Relaxed structures from a DFT study of gaseous BCl2(NMe3); name: dichloro(trimethylamine)boron

They can include metastable forms and fragments. An ion may have rearranged or come apart. Learned potentials proposed many of the starting structures.

The neutral form of BCl2(NMe3) (1 B, 3 C, 2 Cl, 9 H and 1 N atoms, doublet), relaxed in ωB97X-D3(BJ):
16
pbc="F F F"
B 1.135 -0.987 0.757
Cl 0.592 -2.717 0.657
Cl 1.426 -0.387 2.446
C 0.63 1.369 -0.022
N 0.093 -0.019 -0.019
C -1.251 -0.026 0.625
C -0.034 -0.473 -1.43
H -0.04 2.016 -0.608
H 1.633 1.352 -0.466
H 0.701 1.728 1.009
H -1.635 -1.053 0.618
H -1.143 0.313 1.662
H -1.931 0.64 0.073
H 0.967 -0.497 -1.879
H -0.456 -1.483 -1.445
H -0.686 0.223 -1.978

The cation of BCl2(NMe3) (1 B, 3 C, 2 Cl, 9 H and 1 N atoms, charge +1, singlet), relaxed in ωB97X-D3(BJ):
16
pbc="F F F"
B -1.148 -0.173 -1.128
Cl -1.016 -1.533 -2.165
Cl -2.408 0.973 -1.266
C -0.015 -1.231 0.825
N -0.058 0.007 -0.034
C 1.271 0.187 -0.726
C -0.301 1.196 0.853
H -1 -1.376 1.29
H 0.24 -2.097 0.205
H 0.746 -1.083 1.602
H 1.216 1.068 -1.38
H 1.497 -0.708 -1.316
H 2.04 0.34 0.042
H -1.265 1.079 1.362
H -0.31 2.108 0.246
H 0.511 1.242 1.59

The anion of BCl2(NMe3) (1 B, 3 C, 2 Cl, 9 H and 1 N atoms, charge -1, singlet), relaxed in ωB97X-D3(BJ):
16
pbc="F F F"
B 1.894 -2.959 0.016
Cl 2.444 -4.761 -0.058
Cl 3.521 -1.991 -0.137
C -1.358 1.899 0.17
N -0.664 0.671 0.488
C -1.235 -0.466 -0.219
C 0.765 0.78 0.228
H -1.284 2.17 -0.911
H -2.429 1.806 0.42
H -0.941 2.735 0.756
H -1.226 -0.317 -1.324
H -0.648 -1.373 -0.002
H -2.281 -0.618 0.098
H 1.261 -0.175 0.454
H 0.98 1.025 -0.837
H 1.201 1.573 0.858
